Relaxed structures: Pnma MoO3(100) on F-43m DyNiSb(110)

6 cells of MoO3(100) on 3 of DyNiSb(110), with [001] along [1-1-2]; the film is strained by −1.2% and −1.4% in the plane and +1.8% along its normal. The learned potential PET-MAD placed the film on the substrate, for up to three pairs of terminations. DFT then relaxed up to 6 Å on each side of the interface, with the rest of the substrate held and the rest of the film rigid, and the same atoms of each slab alone.

The interface (30 Dy, 36 Mo, 30 Ni, 108 O and 30 Sb atoms), relaxed in r2SCAN+rVV10:
234
Lattice="4.4503 6.2937 0 -8.9006 6.2937 0 0 0 56" pbc="T T F"
Sb -6.675 6.357 7.028
Sb -2.225 6.357 7.028
Sb 2.225 6.357 7.028
Dy -2.228 3.194 7.087
Dy 2.222 3.194 7.087
Dy -2.228 9.488 7.087
Ni -0.004 1.507 7.28
Ni -4.454 7.801 7.28
Ni -0.003 7.801 7.28
Sb -4.452 3.159 9.319
Sb -0.002 3.159 9.319
Ni -2.225 4.696 9.336
Ni 2.225 4.696 9.336
Dy -4.45 6.29 9.342
Dy 0 6.29 9.342
Sb -4.452 9.453 9.319
Ni -2.225 10.99 9.336
Dy -4.45 12.584 9.342
Ni 0 1.573 11.573
Dy -2.225 3.147 11.573
Dy 2.225 3.147 11.573
Sb -6.675 6.294 11.573
Sb -2.225 6.294 11.573
Sb 2.225 6.294 11.573
Ni -4.45 7.867 11.573
Ni 0 7.867 11.573
Dy -2.225 9.441 11.573
Dy 0 0 13.798
Sb -4.45 3.147 13.798
Sb 0 3.147 13.798
Ni -6.675 4.72 13.798
Ni -2.225 4.72 13.798
Ni 2.225 4.72 13.798
Dy -4.45 6.294 13.798
Dy 0 6.294 13.798
Sb -4.45 9.441 13.798
Ni 0 1.573 16.023
Dy -2.225 3.147 16.023
Dy 2.225 3.147 16.023
Sb -6.675 6.294 16.023
Sb -2.225 6.294 16.023
Sb 2.225 6.294 16.023
Ni -4.45 7.867 16.023
Ni 0 7.867 16.023
Dy -2.225 9.441 16.023
Dy 0 0 18.248
Sb -4.45 3.147 18.248
Sb 0 3.147 18.248
Ni -6.675 4.72 18.248
Ni -2.225 4.72 18.248
Ni 2.225 4.72 18.248
Dy -4.45 6.294 18.248
Dy 0 6.294 18.248
Sb -4.45 9.441 18.248
Ni 0 1.573 20.473
Dy -2.225 3.147 20.473
Dy 2.225 3.147 20.473
Sb -6.675 6.294 20.473
Sb -2.225 6.294 20.473
Sb 2.225 6.294 20.473
Ni -4.45 7.867 20.473
Ni 0 7.867 20.473
Dy -2.225 9.441 20.473
Sb 0 9.436 22.639
Sb 0.001 3.137 22.67
Ni -2.234 4.728 22.679
Ni 2.227 4.72 22.674
Ni -6.657 4.754 22.678
Dy -8.898 6.292 22.722
Dy -4.441 6.311 22.734
Dy -0.006 6.279 22.712
Sb -4.454 9.446 22.667
Dy -2.24 3.066 24.829
Dy -2.202 9.413 24.811
Ni -0.01 7.84 24.92
Dy -6.692 9.38 24.863
Ni 0.016 1.554 24.969
Sb 2.254 6.248 24.96
Sb -6.658 6.316 24.978
Sb -2.244 6.267 25.006
Ni -4.433 7.916 25.029
Sb -4.393 9.938 26.849
Sb -4.508 3.323 26.86
Sb -0.031 3.244 26.974
Ni -2.232 4.556 26.99
Ni 2.207 4.615 27.02
Ni -6.532 4.839 27.039
Dy 0.056 6.43 27.327
Dy -4.208 6.763 27.704
O 1.806 5.864 28.536
O -6.193 6.193 28.519
O -0.409 1.998 28.629
O -4.04 8.785 28.558
O -3.176 5.014 28.71
O -1.488 7.222 28.698
Dy 4.169 6.045 28.894
O -0.041 9.079 30.032
O -3.242 11.087 30.128
O -5.733 10.459 30.282
O 0.53 3.883 30.375
Mo -6.36 6.293 30.429
Mo -1.081 7.692 30.381
Mo -0.454 2.275 30.538
Mo -3.258 4.595 30.457
Mo 1.7 5.345 30.484
Mo -4.222 9.37 30.451
O 2.972 6.858 30.586
O -7.819 7.439 30.584
O -5.178 7.763 30.554
O -2.055 3.246 30.842
O -2.301 5.987 30.909
O 0.242 6.554 30.937
O -4.964 5.107 30.98
O -2.542 8.584 31.031
O 1.768 5.267 32.539
O -4.234 9.6 32.523
O -0.383 2.23 32.579
O -6.468 6.358 32.57
O -3.432 4.279 32.784
O -1.153 7.522 32.845
O -0.807 4.807 33.115
O -3.864 6.952 33.111
O 1.485 7.917 33.127
O -6.738 8.991 33.114
O -4.582 12.183 33.116
O -1.648 10.114 33.169
Mo -1.912 3.279 33.375
Mo -4.902 5.372 33.371
Mo 0.311 6.437 33.37
Mo -7.833 7.47 33.37
Mo -2.673 8.538 33.368
Mo -5.634 10.63 33.371
O -1.928 3.25 35.031
O -4.895 5.348 35.031
O 0.297 6.397 35.031
O -7.862 7.446 35.031
O -2.67 8.495 35.031
O -5.637 10.592 35.031
O 0.675 3.776 35.662
O -2.292 5.873 35.662
O 2.901 6.922 35.662
O -5.258 7.971 35.662
O -0.066 9.02 35.662
O -3.033 11.118 35.662
Mo 0.601 3.644 37.328
Mo -2.366 5.742 37.328
Mo 2.826 6.791 37.328
Mo -5.332 7.84 37.328
Mo -0.141 8.889 37.328
Mo -3.107 10.986 37.328
O -0.378 2.212 37.572
O -3.345 4.31 37.572
O 1.847 5.359 37.572
O -6.312 6.408 37.572
O -1.12 7.457 37.572
O -4.087 9.555 37.572
O -0.707 4.923 37.889
O -3.674 7.021 37.889
O 1.518 8.07 37.889
O -6.641 9.119 37.889
O -1.449 10.168 37.889
O -4.416 12.266 37.889
O 0.753 3.859 39.729
O -2.214 5.957 39.729
O 2.978 7.006 39.729
O -5.181 8.055 39.729
O 0.011 9.104 39.729
O -2.956 11.202 39.729
O -1.798 3.421 40.05
O -4.764 5.519 40.05
O 0.428 6.568 40.05
O -7.731 7.617 40.05
O -2.539 8.666 40.05
O -5.506 10.764 40.05
Mo -2.785 1.994 40.291
Mo -5.752 4.092 40.291
Mo -0.56 5.141 40.291
Mo -8.718 6.189 40.291
Mo -3.526 7.238 40.291
Mo -6.493 9.336 40.291
O -0.637 5.02 41.957
O -3.604 7.118 41.957
O 1.588 8.167 41.957
O -6.571 9.216 41.957
O -1.379 10.265 41.957
O -4.346 12.362 41.957
O -0.256 2.405 42.593
O -3.222 4.503 42.593
O 1.97 5.552 42.593
O -6.189 6.601 42.593
O -0.997 7.65 42.593
O -3.964 9.748 42.593
Mo -0.178 2.515 44.26
Mo -3.145 4.613 44.26
Mo 2.047 5.662 44.26
Mo -6.112 6.711 44.26
Mo -0.92 7.76 44.26
Mo -3.887 9.858 44.26
O 0.823 3.927 44.511
O -2.144 6.025 44.511
O 3.048 7.074 44.511
O -5.111 8.123 44.511
O 0.081 9.172 44.511
O -2.886 11.27 44.511
O -1.827 3.329 44.816
O -4.793 5.427 44.816
O 0.399 6.476 44.816
O -7.76 7.525 44.816
O -2.568 8.574 44.816
O -5.535 10.672 44.816
O -0.32 2.316 46.673
O -3.287 4.413 46.673
O 1.905 5.463 46.673
O -6.254 6.511 46.673
O -1.062 7.56 46.673
O -4.029 9.658 46.673
O -0.743 4.859 47.004
O -3.71 6.957 47.004
O 1.482 8.006 47.004
O -6.677 9.055 47.004
O -1.485 10.104 47.004
O -4.452 12.201 47.004
Mo -1.972 3.133 47.245
Mo -4.938 5.23 47.245
Mo 0.253 6.279 47.245
Mo -7.905 7.328 47.245
Mo -2.713 8.377 47.245
Mo -5.68 10.475 47.245
O -1.889 3.25 48.904
O -4.856 5.348 48.904
O 0.336 6.397 48.904
O -7.822 7.446 48.904
O -2.63 8.495 48.904
O -5.597 10.593 48.904

The strained slab of Pnma MoO3(100) alone (36 Mo and 108 O atoms), relaxed in r2SCAN+rVV10:
144
Lattice="4.4503 6.2937 0 -8.9006 6.2937 0 0 0 33.6" pbc="T T F"
O -0.325 2.258 6.768
O -3.292 4.356 6.768
O 1.9 5.405 6.768
O -6.259 6.454 6.768
O -1.068 7.503 6.768
O -4.035 9.6 6.768
Mo -0.244 2.372 8.429
Mo -3.211 4.47 8.429
Mo 1.98 5.52 8.429
Mo -6.178 6.568 8.429
Mo -0.986 7.617 8.429
Mo -3.953 9.715 8.429
O 0.759 3.791 8.668
O -2.209 5.89 8.668
O 2.983 6.939 8.668
O -5.175 7.987 8.668
O 0.017 9.037 8.669
O -2.951 11.135 8.668
O -1.894 3.187 8.992
O -4.86 5.285 8.992
O 0.331 6.334 8.992
O -7.827 7.383 8.992
O -2.636 8.432 8.992
O -5.602 10.53 8.992
O -0.392 2.17 10.847
O -3.36 4.267 10.847
O 1.832 5.316 10.847
O -6.326 6.365 10.847
O -1.134 7.414 10.847
O -4.101 9.512 10.847
O -0.817 4.714 11.163
O -3.785 6.812 11.163
O 1.407 7.861 11.162
O -6.752 8.91 11.163
O -1.559 9.959 11.162
O -4.526 12.057 11.163
Mo -2.043 2.982 11.407
Mo -5.01 5.08 11.407
Mo 0.182 6.129 11.408
Mo -7.976 7.178 11.407
Mo -2.784 8.227 11.408
Mo -5.751 10.325 11.407
O -1.961 3.097 13.071
O -4.928 5.195 13.071
O 0.264 6.244 13.071
O -7.895 7.293 13.071
O -2.703 8.342 13.071
O -5.67 10.44 13.071
O 0.642 3.623 13.702
O -2.325 5.721 13.702
O 2.868 6.77 13.702
O -5.291 7.819 13.702
O -0.099 8.868 13.702
O -3.066 10.966 13.702
Mo 0.568 3.491 15.368
Mo -2.398 5.589 15.368
Mo 2.793 6.638 15.368
Mo -5.365 7.687 15.368
Mo -0.173 8.736 15.368
Mo -3.14 10.834 15.368
O -0.411 2.06 15.612
O -3.378 4.158 15.612
O 1.814 5.207 15.612
O -6.345 6.256 15.612
O -1.153 7.305 15.612
O -4.12 9.403 15.612
O -0.74 4.771 15.929
O -3.707 6.869 15.929
O 1.485 7.918 15.929
O -6.674 8.967 15.929
O -1.482 10.016 15.929
O -4.449 12.114 15.929
O 0.72 3.707 17.769
O -2.247 5.805 17.769
O 2.945 6.854 17.769
O -5.214 7.903 17.769
O -0.022 8.952 17.769
O -2.989 11.049 17.769
O -1.83 3.268 18.09
O -4.797 5.366 18.09
O 0.395 6.415 18.09
O -7.764 7.464 18.09
O -2.572 8.513 18.09
O -5.539 10.611 18.09
Mo -0.593 4.988 18.331
Mo -3.559 7.086 18.331
Mo 1.633 8.135 18.331
Mo -6.526 9.184 18.331
Mo -1.334 10.233 18.331
Mo -4.301 12.331 18.331
O -0.67 4.867 19.997
O -3.637 6.965 19.997
O 1.555 8.014 19.997
O -6.604 9.063 19.997
O -1.412 10.112 19.997
O -4.378 12.21 19.997
O -0.288 2.253 20.633
O -3.255 4.351 20.633
O 1.937 5.4 20.633
O -6.222 6.449 20.633
O -1.03 7.498 20.633
O -3.997 9.596 20.633
Mo -0.211 2.363 22.299
Mo -3.178 4.461 22.299
Mo 2.014 5.51 22.299
Mo -6.145 6.559 22.299
Mo -0.953 7.608 22.299
Mo -3.92 9.706 22.299
O 0.79 3.775 22.551
O -2.177 5.873 22.551
O 3.015 6.922 22.551
O -5.144 7.971 22.551
O 0.048 9.02 22.551
O -2.919 11.117 22.551
O -1.859 3.177 22.856
O -4.826 5.275 22.856
O 0.366 6.324 22.856
O -7.793 7.373 22.856
O -2.601 8.421 22.856
O -5.568 10.519 22.856
O -0.353 2.163 24.713
O -3.32 4.261 24.713
O 1.872 5.31 24.713
O -6.287 6.359 24.713
O -1.095 7.408 24.713
O -4.062 9.506 24.713
O -0.776 4.706 25.044
O -3.743 6.804 25.044
O 1.449 7.853 25.044
O -6.71 8.902 25.044
O -1.518 9.951 25.044
O -4.485 12.049 25.044
Mo -2.004 2.98 25.285
Mo -4.971 5.078 25.285
Mo 0.221 6.127 25.285
Mo -7.938 7.176 25.285
Mo -2.746 8.225 25.285
Mo -5.713 10.323 25.285
O -1.922 3.098 26.944
O -4.888 5.196 26.944
O 0.304 6.245 26.944
O -7.855 7.294 26.944
O -2.663 8.343 26.944
O -5.63 10.44 26.944
